Orthorhombic Zr2Cu3AgGe4 from first principles

Zr2Cu3AgGe4 was derived from ZrCu2Si2 (I4/mmm; itself a constructed crystal) by replacing 25% of the Cu by Ag in an ordered pattern, then replacing Si by Ge.

VASP relaxed the cell in r2SCAN, with PBE PAW potentials (Cu, Ge_d, Zr_sv, Ag), a 500 eV cutoff, Gaussian smearing of 0.1 eV. That geometry also served for HLE17 (VASP). A copy was also relaxed with PBEsol (VASP) and the machine-learned potential PET-OMAD-S.

Computing times, on virtual CPUs of a shared Intel Xeon server
Method | k-points | One run
r2SCAN (VASP) | 7×6×7 | not given
r2SCAN (GPAW) | 7×6×7 | 3 min on 8 CPUs
PBEsol (VASP) | 7×6×7 | not given
HLE17 (VASP) | 7×6×7 | not given
revTPSS (VASP) | 7×6×7 | not given
PET-OMAD-S | n/a | under 1 s on 1 CPU
One run is the wall time to compute the 10-atom cell from scratch, at fixed geometry with those k-points, plus any analysis of its bands, orbitals and charges, which differs between methods.

HLE17 is the meta-GGA TPSS with its exchange raised by a quarter and its correlation halved, for band gaps. The density of states is a broadened average over interpolated bands, and can be 20% or more from the value at the Fermi level itself.

{"space_group": "C222 (No. 21)", "abc_angstrom": [5.447, 10.895, 5.437], "angles": [90, 90, 90], "sites": [["Ge", "8l", 0.2387, 0.1401, 0.2608], ["Ag", "2b", 0, 0.5, 0], ["Cu", "2d", 0, 0, 0.5], ["Cu", "2a", 0, 0, 0], ["Cu", "2c", 0, 0.5, 0.5], ["Zr", "4k", 0.25, 0.75, 0.2483]]}

At 0 K, PET-OMAD-S finds no imaginary vibration in a supercell of 80 atoms.

Method | Formation energy (eV/atom) | Volume per atom (Å³) | Bulk modulus (GPa) | Density of states at E_F (states/eV per atom)
r2SCAN | −0.244 | 16.13 | n/a | 0.32
PBEsol | −0.287 | 15.83 | n/a | 0.34
PET-OMAD-S | −0.292 | 15.79 | 123 | n/a
HLE17 | n/a | n/a | n/a | 0.40

It has no band gap in r2SCAN.